Relaxed surfaces of Ho3Sr2Ir4Si6Ge4 (P4/mbm)

Miller indices refer to the conventional cell with roughly a = 12.7 Å, c = 4.4 Å. A slab's termination, or an adsorbate's site, needn't be the most stable one. Unless it was free, the lattice is the bulk crystal's, which may come from another functional.

A (001) slab (24 Ge, 18 Ho, 24 Ir, 36 Si and 12 Sr atoms), relaxed in r2SCAN with the first 38 atoms held:
114
Lattice="12.7084 0 0 0 12.7084 0 0 0 26.5634" pbc="T T F"
Ho 0 0 12.165
Ir 9.64 0.307 12.165
Si 7.263 0.908 12.165
Si 2.575 2.086 12.165
Si 10.622 2.575 12.165
Ir 0.307 3.068 12.165
Ir 6.661 3.286 12.165
Si 4.268 3.779 12.165
Si 8.929 4.268 12.165
Si 0.908 5.446 12.165
Ir 3.286 6.047 12.165
Ho 6.354 6.354 12.165
Ir 9.422 6.661 12.165
Si 11.8 7.263 12.165
Si 3.779 8.44 12.165
Si 8.44 8.929 12.165
Ir 6.047 9.422 12.165
Ir 12.402 9.64 12.165
Si 2.086 10.133 12.165
Si 10.133 10.622 12.165
Si 5.446 11.8 12.165
Ir 3.068 12.402 12.165
Ge 10.733 0.087 14.398
Sr 4.907 1.448 14.398
Ge 0.087 1.975 14.398
Ho 8.579 2.225 14.398
Ho 2.225 4.13 14.398
Ge 6.441 4.379 14.398
Sr 11.261 4.907 14.398
Ge 4.379 6.267 14.398
Ge 8.329 6.441 14.398
Sr 1.448 7.802 14.398
Ge 6.267 8.329 14.398
Ho 10.484 8.579 14.398
Ho 4.13 10.484 14.398
Ge 12.621 10.733 14.398
Sr 7.802 11.261 14.398
Ge 1.975 12.621 14.398
Si 7.869 1.515 7.186
Si 1.515 4.839 7.186
Si 11.194 7.869 7.186
Si 4.839 11.194 7.186
Si 2.532 1.97 7.585
Si 10.739 2.532 7.585
Si 4.385 3.822 7.585
Si 8.886 4.385 7.585
Si 3.822 8.324 7.585
Si 8.324 8.886 7.585
Si 1.97 10.176 7.585
Si 10.176 10.739 7.585
Ho 0 0 7.659
Ho 6.354 6.354 7.659
Ir 9.739 0.383 7.8
Ir 0.383 2.97 7.8
Ir 6.738 3.385 7.8
Ir 3.385 5.971 7.8
Ir 9.324 6.738 7.8
Ir 5.971 9.324 7.8
Ir 12.325 9.739 7.8
Ir 2.97 12.325 7.8
Sr 4.936 1.419 9.781
Sr 11.29 4.936 9.781
Sr 1.419 7.773 9.781
Sr 7.773 11.29 9.781
Ho 8.619 2.265 9.929
Ho 2.265 4.09 9.929
Ho 10.444 8.619 9.929
Ho 4.09 10.444 9.929
Ge 10.759 0.053 9.991
Ge 0.053 1.95 9.991
Ge 6.407 4.405 9.991
Ge 4.405 6.301 9.991
Ge 8.304 6.407 9.991
Ge 6.301 8.304 9.991
Ge 12.655 10.759 9.991
Ge 1.95 12.655 9.991
Ho 0 0 16.602
Ir 9.641 0.312 16.635
Si 7.248 0.894 16.64
Si 2.568 2.067 16.629
Si 10.641 2.568 16.629
Ir 0.312 3.067 16.635
Ir 6.667 3.287 16.635
Si 4.287 3.786 16.629
Si 8.922 4.287 16.629
Si 0.894 5.46 16.64
Ir 3.287 6.042 16.635
Ho 6.354 6.354 16.602
Ir 9.421 6.667 16.635
Si 11.814 7.248 16.64
Si 3.786 8.421 16.629
Si 8.421 8.922 16.629
Ir 6.042 9.421 16.635
Ir 12.396 9.641 16.635
Si 2.067 10.14 16.629
Si 10.14 10.641 16.629
Si 5.46 11.814 16.64
Ir 3.067 12.396 16.635
Ho 8.579 2.224 18.713
Ho 2.224 4.13 18.713
Ho 10.484 8.579 18.713
Ho 4.13 10.484 18.713
Sr 4.881 1.473 18.823
Sr 11.235 4.881 18.823
Sr 1.473 7.827 18.823
Sr 7.827 11.235 18.823
Ge 10.789 0.144 18.936
Ge 0.144 1.92 18.936
Ge 6.498 4.434 18.936
Ge 4.434 6.21 18.936
Ge 8.274 6.498 18.936
Ge 6.21 8.274 18.936
Ge 12.565 10.789 18.936
Ge 1.92 12.565 18.936

A (100) slab (16 Ge, 12 Ho, 16 Ir, 24 Si and 8 Sr atoms), relaxed in r2SCAN:
76
Lattice="4.4654 0 0 0 25.4169 0 0 0 28.1084" pbc="T T F"
Ge 2.233 20.904 7.693
Ge 2.233 8.391 7.96
Ir 0 9.462 8.147
Ho 0 18.981 8.088
Ir 0 21.955 8.211
Si 0 11.684 8.731
Si 0 24.222 8.782
Sr 2.233 1.376 8.97
Sr 2.233 14.229 8.983
Ge 2.233 6.552 9.624
Si 0 3.657 9.721
Si 0 16.46 9.778
Ge 2.233 19.483 9.947
Ho 2.233 10.496 10.038
Ho 2.233 22.955 9.965
Si 0 8.348 10.204
Si 0 21.069 10.407
Ir 0 5.954 10.664
Ir 0 18.727 10.884
Ir 0 12.39 10.974
Ir 0 25.049 10.977
Si 0 2.043 11.445
Si 0 14.811 11.498
Ho 2.233 4.152 11.571
Ho 2.233 16.907 11.718
Si 0 10.072 11.93
Ge 2.233 12.827 11.992
Si 0 22.817 12.025
Ge 2.233 25.305 12.033
Sr 2.233 7.825 12.58
Sr 2.233 20.533 12.817
Si 0 5.439 13.025
Si 0 18.159 13.267
Ir 0 3.046 13.698
Ge 2.233 1.994 13.835
Ir 0 15.776 13.788
Ge 2.233 14.726 13.874
Ho 0 0 14.054
Ho 0 12.708 14.054
Ge 2.233 10.691 14.234
Ir 0 9.641 14.321
Ge 2.233 23.422 14.274
Ir 0 22.371 14.41
Si 0 7.258 14.841
Si 0 19.977 15.084
Sr 2.233 4.884 15.291
Sr 2.233 17.592 15.529
Ge 2.233 0.112 16.076
Si 0 2.6 16.083
Ge 2.233 12.59 16.116
Si 0 15.345 16.179
Ho 2.233 8.51 16.391
Ho 2.233 21.265 16.537
Si 0 10.605 16.61
Si 0 23.374 16.663
Ir 0 0.368 17.132
Ir 0 13.026 17.135
Ir 0 6.69 17.224
Ir 0 19.463 17.445
Si 0 4.348 17.702
Si 0 17.069 17.904
Ho 2.233 2.462 18.143
Ho 2.233 14.921 18.071
Ge 2.233 5.934 18.161
Si 0 8.957 18.33
Si 0 21.76 18.388
Ge 2.233 18.865 18.485
Sr 2.233 11.188 19.125
Sr 2.233 24.041 19.138
Si 0 1.195 19.326
Si 0 13.733 19.377
Ir 0 3.462 19.897
Ho 0 6.436 20.02
Ir 0 15.955 19.961
Ge 2.233 17.026 20.148
Ge 2.233 4.513 20.416

A (311) slab (32 Ge, 24 Ho, 32 Ir, 48 Si and 16 Sr atoms), relaxed in r2SCAN with the first 59 atoms held:
152
Lattice="13.4701 0 0 -4.4408 17.9231 0 0 0 27.9076" pbc="T T F"
Ir 7.409 0.885 11.831
Si 9.653 1.868 11.966
Si 5.581 13.221 12.008
Sr 5.443 16.509 12.007
Ir 2.745 5.025 12.078
Si 0.605 3.798 12.238
Ho 7.671 3.979 12.222
Si 6.6 6.831 12.192
Ir 7.838 14.13 12.222
Ir -1.546 9.412 12.264
Ge 6.426 9.998 12.295
Ge 1.911 0.913 12.417
Ho 0.195 6.815 12.372
Si 2.411 11.254 12.393
Sr 3.66 8.224 12.688
Si -1.894 15.56 12.652
Si 5.002 5.235 12.988
Sr -0.552 12.571 12.953
Ge 5.638 1.959 13.223
Si 0.697 9.541 13.247
Ge 10.152 10.798 13.346
Ho 2.913 13.98 13.268
Ir 8.74 6.665 13.418
Ir 4.654 11.383 13.376
Si 9.978 13.964 13.448
Ho 8.908 16.816 13.418
Si 2.503 16.997 13.403
Sr 11.135 4.286 13.633
Si 10.997 7.574 13.633
Ir 0.363 15.77 13.562
Si 11.367 1.004 13.674
Ir 0.14 1.987 13.809
Ge 3.857 0.056 14.233
Ge 8.207 8.977 14.192
Ho 3.034 2.921 14.314
Ho 7.549 11.883 14.314
Ge 2.212 5.787 14.394
Ge 6.891 14.789 14.435
Ir 5.929 3.856 14.819
Sr 8.404 1.556 14.994
Si 8.172 4.838 14.953
Si 4.101 16.192 14.995
Ir 1.265 7.996 15.065
Si -0.875 6.769 15.225
Ho 6.19 6.949 15.209
Si 5.12 9.802 15.179
Ir 6.358 17.101 15.209
Ir -3.026 12.383 15.251
Ge 4.946 12.968 15.282
Ge 0.431 3.883 15.405
Ho -1.285 9.785 15.36
Si 0.931 14.225 15.38
Si 1.066 0.608 15.639
Sr 2.18 11.195 15.675
Sr -2.032 15.542 15.94
Si 3.522 8.206 15.975
Ge 4.157 4.93 16.21
Si -0.783 12.512 16.234
Ho 1.433 16.951 16.255
Si -2.902 12.373 7.845
Ir -1.304 13.938 8.164
Ge 0.629 17.868 8.221
Ge 9.916 8.826 8.399
Ho 1.475 15.037 8.584
Ho 10.588 6.044 8.656
Sr 6.926 13.592 8.904
Si 6.598 16.761 9.138
Ho 9.162 1.251 9.243
Ir 4.224 2.005 9.248
Ir 9.415 11.056 9.248
Ir 4.452 15.867 9.155
Si 8.158 4.064 9.316
Ge 7.886 6.982 9.307
Ge -1.14 16.09 9.296
Ho 1.748 3.902 9.506
Sr 5.169 5.299 9.525
Si 7.094 10.405 9.538
Si 2.194 0.936 9.622
Ir -0.055 6.375 9.619
Si 3.908 8.238 9.631
Si -0.279 12.529 9.641
Sr 0.932 9.603 9.762
Si 6.499 2.332 9.938
Ge 2.639 17.169 10.03
Si 2.275 6.607 10.207
Ge -1.82 7.952 10.317
Ho 4.364 11.041 10.305
Ir 6.139 8.357 10.387
Ho -3.032 13.915 10.395
Si 3.953 13.974 10.355
Ir 10.216 3.69 10.529
Si -1.012 4.476 10.536
Si -1.957 11.018 10.468
Sr 12.612 1.303 10.609
Ir 1.845 12.858 10.671
Si 8.352 15.98 10.692
Ir -2.856 16.923 10.83
Ge 9.65 6.034 11.255
Ge 0.815 15.032 11.289
Ho 9.045 8.925 11.404
Ge 8.358 11.854 11.403
Ho 0.098 17.874 11.366
Ge 3.835 2.91 11.451
Ho 11.832 1.764 16.411
Si 5.477 2.099 16.448
Ir 7.279 9.628 16.371
Ge 8.719 13.714 16.41
Ir 3.153 14.383 16.395
Ir 3.314 0.804 16.541
Si 8.504 16.933 16.451
Si 9.854 3.999 16.666
Sr 9.681 7.248 16.699
Si 9.536 10.551 16.662
Ir 12.09 4.949 16.767
Ge 2.432 2.97 17.196
Ho 1.573 5.919 17.165
Ge 6.769 11.89 17.15
Ho 6.107 14.841 17.159
Ge 0.63 8.633 17.459
Ge 5.323 17.663 17.488
Ir 4.419 6.898 17.825
Si 6.617 7.85 17.871
Ir -0.238 10.953 17.908
Si 3.863 12.756 17.942
Si 0.082 3.396 18.008
Sr 6.977 4.53 18.043
Si 7.095 1.277 18.065
Ir 9.312 2.16 18.06
Si -2.251 9.727 18.238
Ho 4.695 9.915 18.286
Ir 8.994 15.384 18.268
Ho -2.68 12.688 18.379
Ge 3.585 15.951 18.396
Si -0.655 17.182 18.387
Ge -1.047 6.816 18.485
Si 1.852 10.471 18.827
Sr 0.848 13.984 18.818
Si 3.954 4.889 18.999
Si -2.222 15.504 19.015
Ir 1.595 17.326 18.996
Sr 0.802 0.538 19.095
Si 8.052 13.322 19.106
Ho 4.395 1.949 19.179
Ge 2.547 7.939 19.172
Ir 5.782 12.694 19.23
Ho 11.204 3.938 19.317
Si 10.983 1.066 19.359
Ir 1.894 3.922 19.401
Ge 7.123 16.577 19.423
Sr 8.239 10.131 19.572
Ge 0.837 5.975 20.112
Ge 5.24 14.903 20.103

A (210) slab (16 Ge, 12 Ho, 16 Ir, 24 Si and 8 Sr atoms), relaxed in r2SCAN with the first 33 atoms held:
76
Lattice="4.4654 0 0 0 28.4169 0 0 0 28.8394" pbc="T T F"
Si 0 1.219 11.984
Si 0 4.969 11.972
Ge 2.233 12.403 12.383
Ho 2.233 2.985 12.573
Ir 0 11.327 12.676
Ge 2.233 21.772 12.692
Ir 0 25.341 12.773
Si 0 17.226 12.948
Si 0 8.931 13.201
Ge 2.233 15.014 13.383
Ge 2.233 24.461 13.459
Sr 2.233 27.769 13.52
Si 0 19.497 13.706
Sr 2.233 6.583 13.772
Si 0 4.212 14.244
Ir 0 1.744 14.38
Ho 0 22.734 14.42
Ir 0 15.306 14.459
Si 0 12.838 14.595
Sr 2.233 10.467 15.067
Si 0 25.97 15.134
Sr 2.233 17.698 15.319
Ge 2.233 21.006 15.381
Ge 2.233 2.036 15.456
Si 0 8.119 15.638
Si 0 28.241 15.891
Ir 0 20.126 16.066
Ge 2.233 23.695 16.147
Ir 0 5.723 16.164
Ho 2.233 14.065 16.266
Ge 2.233 4.647 16.456
Si 0 12.081 16.867
Si 0 15.831 16.855
Ge 2.233 26.557 7.876
Ir 0 26.499 8.821
Ho 0 5.745 8.96
Si 0 24.114 8.959
Sr 2.233 21.775 9.209
Si 0 8.7 9.393
Sr 2.233 0.773 9.498
Ge 2.233 3.92 9.602
Si 0 19.441 10.118
Si 0 10.82 10.226
Ge 2.233 6.732 10.434
Ir 0 3.172 10.48
Ge 2.233 16.052 10.581
Ir 0 17.15 10.633
Ho 2.233 25.369 10.611
Si 0 27.203 11.132
Si 0 23.428 11.2
Ho 2.233 9.523 11.369
Ir 0 7.26 11.479
Ho 0 14.291 11.613
Ho 2.233 18.868 11.728
Ir 0 21.089 11.829
Ir 0 24.366 17.013
Ho 2.233 26.585 17.102
Ho 0 2.799 17.344
Ho 2.233 7.457 17.397
Ir 0 9.661 17.499
Si 0 22.029 17.648
Si 0 18.248 17.72
Ge 2.233 10.581 18.246
Ho 2.233 20.086 18.227
Ir 0 28.301 18.208
Ge 2.233 0.957 18.275
Ir 0 13.967 18.317
Si 0 5.54 18.655
Si 0 26.016 18.719
Si 0 7.782 18.976
Ge 2.233 12.968 18.993
Sr 2.233 16.177 19.408
Sr 2.233 23.678 19.633
Si 0 21.324 19.883
Ir 0 18.939 20.016
Ge 2.233 18.867 20.954

A (111) slab (24 Ge, 18 Ho, 24 Ir, 36 Si and 12 Sr atoms), relaxed in r2SCAN with the first 51 atoms held:
114
Lattice="13.4701 0 0 1.4803 13.3885 0 0 0 27.9522" pbc="T T F"
Si 2.547 1.816 11.699
Si 9.56 9.026 11.699
Si 6.852 12.168 11.738
Ge 7.118 4.582 11.815
Ge 5.173 6.59 11.76
Ho 3.156 8.858 11.765
Ge 14.593 11.111 11.76
Ge 12.812 13.266 11.815
Ir 1.62 4.072 12.104
Ir 11.7 7.857 12.104
Ir 4.804 1.099 12.297
Sr 9.884 2.82 12.254
Ir 9.095 11.348 12.297
Si 2.085 6.292 13.012
Si 13.958 8.075 13.012
Ho 13.349 1.699 13.166
Ho 4.515 4.043 13.166
Ho 9.151 6.387 13.166
Sr 6.621 9.212 13.166
Ho 11.99 10.737 13.166
Sr 3.889 12.262 13.166
Si 8.542 0.011 13.319
Si 6.944 1.794 13.319
Ir 4.225 6.987 14.034
Ir 1.414 10.126 14.034
Sr 12.616 5.266 14.077
Ir 10.799 0.229 14.227
Ir 7.409 4.014 14.227
Ge 1.911 3.504 14.516
Ge 11.168 8.209 14.516
Ge 3.857 1.496 14.571
Si 6.483 6.27 14.632
Si 3.658 9.307 14.593
Ge 9.386 10.363 14.571
Si 14.419 12.449 14.632
Ho 7.354 12.617 14.566
Si 11.367 2.423 15.165
Si 9.653 4.337 15.165
Si 1.066 0.491 15.698
Si 8.08 7.7 15.698
Si 5.372 10.842 15.737
Ge 5.638 3.257 15.814
Ge 3.692 5.264 15.759
Ho 1.676 7.532 15.764
Ge 13.113 9.786 15.759
Ge 11.332 11.94 15.814
Ir 13.61 2.746 16.102
Ir 10.22 6.531 16.102
Sr 8.404 1.494 16.253
Ir 7.615 10.023 16.295
Ir 4.804 13.162 16.295
Si 7.664 0.832 7.654
Si 4.268 3.403 7.877
Si 11.327 10.562 7.877
Ir 3.314 5.438 8.383
Ir 13.245 9.39 8.383
Ir 6.349 2.484 8.47
Ir 10.642 12.732 8.47
Si 3.783 7.702 8.954
Si 2.076 9.608 8.954
Sr 3.877 0.232 9.109
Sr 8.132 10.522 9.109
Si 10.216 1.366 9.21
Si 8.475 3.31 9.21
Ho 6.128 5.486 9.178
Ho 13.601 12.182 9.178
Ho 1.373 3.093 9.285
Ho 10.7 7.719 9.285
Sr 14.154 6.643 9.983
Ir 5.753 8.336 10.165
Ir 2.923 11.496 10.165
Ir 12.316 1.581 10.299
Ir 8.92 5.374 10.299
Si 5.135 10.63 10.352
Si 0.975 0.438 10.456
Si 8.018 7.615 10.456
Ho 7.386 0.583 10.586
Ge 5.327 2.871 10.647
Ge 10.915 11.673 10.647
Ge 3.422 4.913 10.663
Ge 12.735 9.556 10.663
Si 12.818 3.796 11.127
Si 11.177 5.629 11.127
Ho 3.016 2.712 17.011
Ho 10.503 9.394 17.011
Si 0.552 4.922 17.073
Si 12.428 6.702 17.073
Ho 11.903 0.405 17.225
Ho 7.706 5.092 17.225
Sr 5.167 7.88 17.229
Sr 2.406 10.964 17.229
Si 5.426 0.455 17.353
Si 8.524 12.037 17.353
Ir 2.665 5.633 18.035
Ir 13.367 8.724 18.035
Si 4.911 4.814 18.114
Si 12.799 11.046 18.114
Sr 11.081 3.892 18.208
Ir 5.883 2.625 18.254
Ir 10.731 12.253 18.254
Ho 5.909 11.323 18.442
Ge 0.541 2.126 18.537
Ge 9.648 6.998 18.537
Si 2.146 7.953 18.472
Ge 2.361 0.201 18.644
Ge 7.935 9.019 18.644
Si 9.691 1.072 18.989
Si 8.125 2.82 18.989
Ge 3.988 1.989 19.742
Ge 2.111 3.829 19.725
Ho 13.8 6.327 19.703
Ge 11.513 8.371 19.725
Ge 9.891 10.44 19.742
Sr 6.967 0.208 20.239

A (201) slab (24 Ge, 18 Ho, 24 Ir, 36 Si and 12 Sr atoms), relaxed in r2SCAN:
114
Lattice="12.7084 0 0 0 15.5326 0 0 0 26.2603" pbc="T T F"
Ir 0.416 7.578 7.921
Ir 5.892 15.344 7.921
Sr 7.967 2.708 8.256
Si 10.795 7.2 8.301
Sr 11.05 10.474 8.256
Si 8.222 14.966 8.301
Si 2.441 6.638 8.401
Si 3.867 14.404 8.401
Ge 11.301 2.983 8.508
Ge 7.716 10.749 8.508
Ge 1.223 2.765 8.701
Ge 5.085 10.531 8.701
Ho 4.114 1.94 8.93
Ho 2.194 9.706 8.93
Si 7.349 5.685 9.099
Si 11.668 13.451 9.099
Ir 9.659 5.307 9.303
Ir 9.357 13.074 9.303
Ir 3.067 4.719 9.602
Ho 0.019 5.28 9.592
Ir 3.241 12.486 9.602
Ho 6.289 13.046 9.592
Ho 10.463 0.472 9.874
Si 5.476 4.35 9.858
Ho 8.554 8.238 9.874
Si 0.832 12.116 9.858
Ge 6.518 0.411 10.155
Sr 4.954 7.594 10.234
Ge 12.499 8.178 10.155
Sr 1.354 15.36 10.234
Si 10.126 3.418 10.692
Si 8.89 11.184 10.692
Si 2.092 2.974 11.002
Si 4.216 10.74 11.002
Ir 12.388 2.595 11.133
Ir 6.628 10.362 11.133
Ge 2.072 6.532 11.188
Ge 10.661 6.524 11.206
Ge 4.236 14.298 11.188
Ge 8.356 14.29 11.206
Ir 6.036 2.466 11.321
Ir 0.272 10.233 11.321
Si 8.434 2.026 11.594
Si 10.583 9.792 11.594
Si 3.8 1.485 11.78
Si 2.508 9.251 11.78
Sr 7.811 5.228 12.134
Sr 11.206 12.994 12.134
Ho 4.102 4.605 12.441
Ge 12.622 4.725 12.415
Ho 2.206 12.372 12.441
Ge 6.395 12.491 12.415
Si 11.813 0.644 12.486
Si 7.204 8.411 12.486
Ir 9.444 0.177 12.858
Ir 9.572 7.944 12.858
Ho 12.685 7.665 13.073
Ho 6.332 15.431 13.073
Ir 3.089 7.384 13.274
Ir 3.219 15.151 13.274
Si 5.459 6.916 13.646
Si 0.849 14.682 13.646
Ge 6.276 2.837 13.717
Ho 10.454 2.954 13.693
Ge 0.032 10.603 13.717
Ho 8.562 10.72 13.693
Sr 1.453 2.333 13.998
Sr 4.855 10.099 13.998
Si 10.156 6.078 14.35
Si 8.86 13.845 14.35
Si 2.082 5.528 14.534
Si 4.226 13.295 14.534
Ir 12.391 5.094 14.812
Ir 6.625 12.861 14.812
Ge 4.304 1.039 14.927
Ge 2.004 8.805 14.927
Ge 8.433 1.022 14.952
Ir 6.034 4.965 14.998
Ge 10.584 8.788 14.952
Ir 0.274 12.731 14.998
Si 8.447 4.587 15.127
Si 10.569 12.353 15.127
Si 3.774 4.141 15.445
Si 2.534 11.908 15.445
Sr 7.705 7.729 15.903
Sr 11.311 15.496 15.903
Ge 0.199 7.136 15.991
Ge 6.109 14.902 15.991
Si 11.83 3.211 16.277
Ho 4.106 7.089 16.256
Si 7.187 10.977 16.277
Ho 2.202 14.856 16.256
Ho 6.372 2.277 16.54
Ir 9.423 2.844 16.532
Ho 12.645 10.044 16.54
Ir 9.594 10.61 16.532
Ir 3.303 2.25 16.83
Ir 3.005 10.016 16.83
Si 0.992 1.875 17.034
Si 5.316 9.641 17.034
Ho 10.479 5.631 17.194
Ho 8.538 13.398 17.194
Ge 7.593 4.786 17.433
Ge 11.424 12.553 17.433
Ge 4.959 4.584 17.624
Ge 1.349 12.35 17.624
Si 8.794 0.92 17.722
Si 10.223 8.687 17.722
Si 4.435 0.36 17.841
Si 1.873 8.126 17.841
Sr 1.622 4.846 17.884
Sr 4.687 12.612 17.884
Ir 12.249 7.752 18.214
Ir 6.767 15.519 18.214

A (221) slab (32 Ge, 24 Ho, 32 Ir, 48 Si and 16 Sr atoms), relaxed in r2SCAN with the first 58 atoms held:
152
Lattice="15.5326 0 0 5.1349 14.6593 0 0 0 27.757" pbc="T T F"
Ge 15.264 1.446 11.667
Ge 11.61 6.598 11.667
Ho 8.303 11.398 11.745
Ge 10.066 8.927 11.754
Ge 6.554 13.878 11.754
Si 8.291 6.305 11.955
Si 5.942 9.723 12.017
Si 19.025 13.07 11.955
Ir 2.38 4.614 12.487
Ir 15.475 8.051 12.487
Ir 13.086 0.659 12.596
Ir 10.147 4.803 12.596
Ho 7.294 3.522 12.695
Sr 5.1 6.616 12.695
Sr 18.263 9.956 12.695
Ho 16.069 13.049 12.695
Ir 5.142 1.253 12.793
Ir 13.216 11.768 12.793
Ir 7.887 8.52 12.902
Ir 5.45 11.957 12.902
Si 4.338 3.501 13.434
Si 17.421 6.848 13.373
Si 15.072 10.266 13.434
Ge 1.276 2.693 13.636
Ho 15.06 5.173 13.644
Ge 13.297 7.644 13.636
Ge 2.964 0.465 13.722
Ge 11.753 9.973 13.722
Si 13.49 2.592 14.035
Si 12.104 4.545 14.035
Sr 10.299 1.796 14.138
Ho 0.064 0.045 14.278
Si 7.087 1.093 14.278
Ho 10.398 7.375 14.278
Si 13.708 13.657 14.278
Sr 10.497 12.954 14.419
Si 8.691 10.205 14.522
Si 7.306 12.158 14.522
Ge 9.043 4.777 14.834
Ge 17.832 14.285 14.834
Ge 7.498 7.106 14.921
Ho 5.735 9.577 14.912
Ge 19.519 12.057 14.921
Si 5.723 4.484 15.122
Si 16.457 11.249 15.122
Si 3.375 7.902 15.184
Ir 15.346 2.793 15.655
Ir 12.908 6.23 15.655
Ir 7.579 2.982 15.763
Ir 15.654 13.497 15.763
Ho 4.726 1.701 15.862
Sr 2.532 4.795 15.862
Sr 15.696 8.134 15.862
Ho 13.502 11.228 15.862
Ir 10.649 9.947 15.961
Ir 7.709 14.091 15.961
Ir 5.32 6.699 16.069
Ir 18.415 10.136 16.069
Sr 15.401 5.415 7.725
Sr 10.384 1.857 8.061
Si 3.16 5.768 8.068
Si 16.822 8.405 8.068
Si 13.655 2.756 8.187
Ho 5.233 3.629 8.239
Si 12.314 4.646 8.187
Ho 15.488 11.069 8.239
Ge 4.098 1.005 8.488
Si 7.162 1.101 8.508
Ge 2.24 3.422 8.468
Ge 14.304 8.312 8.468
Ge 12.637 10.865 8.488
Ho 10.872 13.22 8.529
Si 13.741 13.725 8.508
Si 8.603 11.61 9.004
Si 0.851 0.239 9.335
Si 10.841 8.054 9.335
Ir 15.665 2.524 9.429
Ir 12.76 6.62 9.429
Ir 4.954 6.39 9.508
Sr 7.621 8.425 9.462
Ir 18.002 9.893 9.508
Sr 5.272 11.736 9.462
Ho 13.431 0.226 9.56
Ho 9.852 5.271 9.56
Ir 7.747 3.054 9.721
Ir 10.527 10.398 9.716
Ir 15.777 13.632 9.721
Ir 8.094 13.828 9.716
Si 4.436 8.655 9.997
Si 6.968 5.328 10.155
Si 17.666 12.145 10.155
Ge 5.574 2.076 10.535
Ge 3.742 4.499 10.472
Ho 17.576 6.958 10.469
Ge 15.816 9.374 10.472
Ge 14.136 11.904 10.535
Si 16.069 4.427 10.849
Si 14.689 6.373 10.849
Si 11.135 0.854 11.139
Ho 2.683 1.874 11.134
Si 9.686 2.896 11.139
Sr 12.87 3.62 11.088
Ho 12.989 9.242 11.134
Si 11.283 12.056 11.316
Si 9.91 13.993 11.316
Sr 7.928 0.115 11.41
Si 14.872 5.04 16.543
Si 1.729 1.701 16.643
Si 12.511 8.399 16.643
Ho 12.511 3.365 16.753
Ge 9.164 8.188 16.821
Ge 5.558 13.271 16.821
Ge 14.335 0.906 16.872
Ge 10.793 5.9 16.872
Si 10.877 0.736 17.234
Si 9.489 2.693 17.234
Ho 7.897 5.529 17.319
Ho 18.162 12.954 17.319
Sr 12.863 14.632 17.358
Si 11.063 11.84 17.46
Si 9.632 13.857 17.46
Si 6.117 8.378 17.685
Si 4.73 10.333 17.685
Sr 7.869 11.09 17.722
Ge 6.531 3.021 18.13
Ge 15.344 12.495 18.13
Ge 5.078 5.316 18.232
Ho 3.227 7.798 18.157
Ge 17.03 10.364 18.232
Si 3.145 2.721 18.324
Si 16.281 6.039 18.326
Si 13.942 9.398 18.324
Ir 4.894 1.206 18.591
Ir 13.09 11.55 18.591
Ir 12.724 1.008 18.817
Ir 10.357 4.346 18.817
Ir 2.714 4.937 18.885
Ir 15.891 8.258 18.885
Ho 10.987 9.389 18.914
Ho 7.294 14.595 18.914
Ir 8.079 7.977 18.979
Ir 5.001 12.318 18.979
Sr 15.543 3.039 19.151
Sr 13.205 6.335 19.151
Si 10.001 6.652 19.305
Si 19.918 14.569 19.305
Si 12.317 3.228 19.546
Ho 10.075 1.638 19.953
Ge 8.137 3.977 19.976
Ge 16.777 13.694 19.976
Ge 6.83 6.187 20.069
Ge 18.43 11.73 20.069
